Relaxed structures: Cmcm CaAg(010) on Pm-3m SrMg(110)

8 cells of CaAg(010) on 6 of SrMg(110), with [30-1] along [2-21]; the film is strained by +1.8% and −2.7% in the plane and +0.5% along its normal. The learned potential PET-MAD placed the film on the substrate, for up to three pairs of terminations. DFT then relaxed up to 6 Å on each side of the interface, with the rest of the substrate held and the rest of the film rigid, and the same atoms of each slab alone.

The interface (48 Ag, 48 Ca, 24 Mg and 24 Sr atoms), relaxed in r2SCAN+rVV10:
144
Lattice="4.1791 11.8202 0 -12.5372 0 0 0 0 40.32" pbc="T T F"
Sr -8.358 2.946 7.173
Sr -4.179 2.946 7.173
Sr 0 2.946 7.173
Sr -8.358 8.857 7.173
Sr -4.179 8.857 7.173
Sr 0 8.857 7.173
Mg -10.448 5.902 7.379
Mg -6.269 5.902 7.379
Mg -2.09 5.902 7.379
Mg -6.269 11.812 7.379
Mg -2.09 11.812 7.379
Mg 2.089 11.812 7.379
Mg -10.445 2.956 10.072
Mg -6.266 2.956 10.072
Mg -2.087 2.956 10.072
Mg -6.266 8.866 10.072
Mg -2.087 8.866 10.072
Mg 2.092 8.866 10.072
Sr -8.358 -0.001 10.179
Sr -4.179 -0.001 10.179
Sr 0.001 -0.001 10.179
Sr -8.358 5.909 10.179
Sr -4.179 5.909 10.179
Sr 0 5.909 10.179
Sr -4.127 3.029 13.039
Sr 0.015 8.927 12.994
Sr -8.428 2.892 13.067
Sr -8.355 8.827 13.109
Sr -4.189 8.87 13.063
Mg -10.542 0.004 13.199
Mg -6.215 0.037 13.171
Sr -0.003 2.964 13.195
Mg -6.364 5.872 13.151
Mg -1.978 5.936 13.15
Mg 2.048 5.953 13.159
Mg 2.139 11.796 13.182
Mg -6.299 2.976 15.826
Sr -4.193 6.118 15.836
Mg -1.75 9.124 15.936
Mg 1.962 8.954 15.965
Sr -4.133 11.581 15.959
Sr -4.181 0.381 16.061
Mg -2.144 3.332 16.143
Sr -8.374 5.639 16.109
Mg -10.419 2.635 16.224
Sr -0.043 6.089 16.191
Mg -6.494 8.615 16.151
Sr -8.378 11.7 16.255
Ca -7.916 1.964 18.766
Ca -4.853 4.168 18.759
Ag -5.955 7.075 18.842
Ca -9.014 7.841 18.826
Ca -2.764 7.811 18.834
Ca 0.35 10.11 18.844
Ca -1.62 1.828 18.983
Ca 1.399 4.318 18.99
Ag -1.758 4.917 19.014
Ca -5.935 10.203 18.988
Ag -11.012 1.276 19.099
Ag -2.723 10.859 19.179
Ag -4.814 1.215 19.375
Ag -7.981 4.916 19.403
Ag 0.394 7.174 19.403
Ag 3.454 10.769 19.453
Ag -3.817 6.01 21.022
Ag -8.931 0.189 21.093
Ag -2.793 0.088 21.174
Ag -6.392 3.072 21.175
Ag -10.005 6.09 21.175
Ag -7.506 8.972 21.232
Ag -1.203 8.979 21.188
Ag -0.117 3.075 21.255
Ca -12.062 0.16 21.928
Ca -0.738 5.995 21.905
Ca -6.823 6.079 21.893
Ca -5.908 0.1 21.954
Ca -9.488 3.107 21.959
Ca -3.297 3.076 21.952
Ca -4.303 9 21.967
Ca 1.925 8.989 21.972
Ca -9.005 0.131 24.371
Ca -2.737 0.131 24.371
Ca -6.393 3.086 24.371
Ca -0.125 3.086 24.371
Ca -10.05 6.041 24.371
Ca -3.781 6.041 24.371
Ca -7.438 8.996 24.371
Ca -1.17 8.996 24.371
Ag -12.14 0.131 25.151
Ag -5.871 0.131 25.151
Ag -9.528 3.086 25.151
Ag -3.259 3.086 25.151
Ag -6.916 6.041 25.151
Ag -0.647 6.041 25.151
Ag -4.304 8.996 25.151
Ag 1.965 8.996 25.151
Ag -7.699 1.609 26.808
Ag -1.431 1.609 26.808
Ag -5.088 4.564 26.808
Ag 1.181 4.564 26.808
Ag -8.744 7.519 26.808
Ag -2.475 7.519 26.808
Ag -6.132 10.474 26.808
Ag 0.136 10.474 26.808
Ca -10.834 1.609 27.588
Ca -4.565 1.609 27.588
Ca -8.222 4.564 27.588
Ca -1.953 4.564 27.588
Ca -5.61 7.519 27.588
Ca 0.659 7.519 27.588
Ca -2.998 10.474 27.588
Ca 3.271 10.474 27.588
Ca -7.698 1.605 29.998
Ca -1.429 1.605 29.998
Ca -5.086 4.56 29.998
Ca 1.183 4.56 29.998
Ca -8.742 7.515 29.998
Ca -2.474 7.515 29.998
Ca -6.131 10.47 29.998
Ca 0.138 10.47 29.998
Ag -10.826 1.606 30.771
Ag -4.558 1.606 30.771
Ag -8.214 4.561 30.771
Ag -1.946 4.561 30.771
Ag -5.603 7.516 30.771
Ag 0.666 7.516 30.771
Ag -2.991 10.471 30.771
Ag 3.278 10.471 30.771
Ag -8.999 0.126 32.391
Ag -2.73 0.126 32.391
Ag -6.387 3.081 32.391
Ag -0.118 3.081 32.391
Ag -10.044 6.036 32.391
Ag -3.775 6.036 32.391
Ag -7.432 8.991 32.391
Ag -1.163 8.991 32.391
Ca -12.136 0.125 33.18
Ca -5.867 0.125 33.18
Ca -9.524 3.08 33.18
Ca -3.255 3.08 33.18
Ca -6.912 6.035 33.18
Ca -0.643 6.035 33.18
Ca -4.3 8.99 33.18
Ca 1.969 8.99 33.18

The strained slab of Cmcm CaAg(010) alone (48 Ag and 48 Ca atoms), relaxed in r2SCAN+rVV10:
96
Lattice="4.1791 11.8202 0 -12.5372 0 0 0 0 28" pbc="T T F"
Ca -7.706 1.611 6.785
Ca -1.437 1.611 6.785
Ca -5.094 4.566 6.785
Ca 1.175 4.566 6.785
Ca -8.751 7.521 6.785
Ca -2.482 7.521 6.785
Ca -6.139 10.476 6.785
Ca 0.13 10.476 6.785
Ag -10.84 1.611 7.564
Ag -4.571 1.611 7.564
Ag -8.228 4.566 7.564
Ag -1.959 4.566 7.564
Ag -5.616 7.521 7.564
Ag 0.653 7.521 7.564
Ag -3.004 10.476 7.564
Ag 3.265 10.476 7.564
Ag -9.011 0.134 9.174
Ag -2.743 0.134 9.174
Ag -6.399 3.089 9.174
Ag -0.131 3.089 9.174
Ag -10.056 6.044 9.174
Ag -3.788 6.044 9.174
Ag -7.444 8.999 9.174
Ag -1.176 8.999 9.174
Ca -12.147 0.134 9.97
Ca -5.878 0.134 9.97
Ca -9.535 3.089 9.97
Ca -3.266 3.089 9.97
Ca -6.923 6.044 9.97
Ca -0.654 6.044 9.97
Ca -4.311 8.999 9.97
Ca 1.958 8.999 9.97
Ca -9.014 0.136 12.391
Ca -2.745 0.136 12.391
Ca -6.402 3.091 12.391
Ca -0.133 3.091 12.391
Ca -10.058 6.046 12.391
Ca -3.79 6.046 12.391
Ca -7.446 9.001 12.391
Ca -1.178 9.001 12.391
Ag -12.148 0.136 13.171
Ag -5.879 0.136 13.171
Ag -9.536 3.091 13.171
Ag -3.267 3.091 13.171
Ag -6.924 6.046 13.171
Ag -0.655 6.046 13.171
Ag -4.312 9.001 13.171
Ag 1.956 9.001 13.171
Ag -7.708 1.614 14.829
Ag -1.439 1.614 14.829
Ag -5.096 4.569 14.829
Ag 1.173 4.569 14.829
Ag -8.752 7.524 14.829
Ag -2.484 7.524 14.829
Ag -6.14 10.479 14.829
Ag 0.128 10.479 14.829
Ca -10.842 1.614 15.609
Ca -4.573 1.614 15.609
Ca -8.23 4.569 15.609
Ca -1.961 4.569 15.609
Ca -5.618 7.524 15.609
Ca 0.651 7.524 15.609
Ca -3.006 10.479 15.609
Ca 3.263 10.479 15.609
Ca -7.706 1.61 18.018
Ca -1.437 1.61 18.018
Ca -5.094 4.565 18.018
Ca 1.175 4.565 18.018
Ca -8.751 7.52 18.018
Ca -2.482 7.52 18.018
Ca -6.139 10.475 18.018
Ca 0.13 10.475 18.018
Ag -10.835 1.611 18.792
Ag -4.566 1.611 18.792
Ag -8.223 4.566 18.792
Ag -1.954 4.566 18.792
Ag -5.611 7.521 18.792
Ag 0.658 7.521 18.792
Ag -2.999 10.476 18.792
Ag 3.27 10.476 18.792
Ag -9.007 0.131 20.411
Ag -2.739 0.131 20.411
Ag -6.395 3.086 20.411
Ag -0.127 3.086 20.411
Ag -10.052 6.041 20.411
Ag -3.783 6.041 20.411
Ag -7.44 8.996 20.411
Ag -1.171 8.996 20.411
Ca -12.144 0.13 21.2
Ca -5.875 0.13 21.2
Ca -9.532 3.085 21.2
Ca -3.263 3.085 21.2
Ca -6.92 6.04 21.2
Ca -0.651 6.04 21.2
Ca -4.308 8.995 21.2
Ca 1.961 8.995 21.2
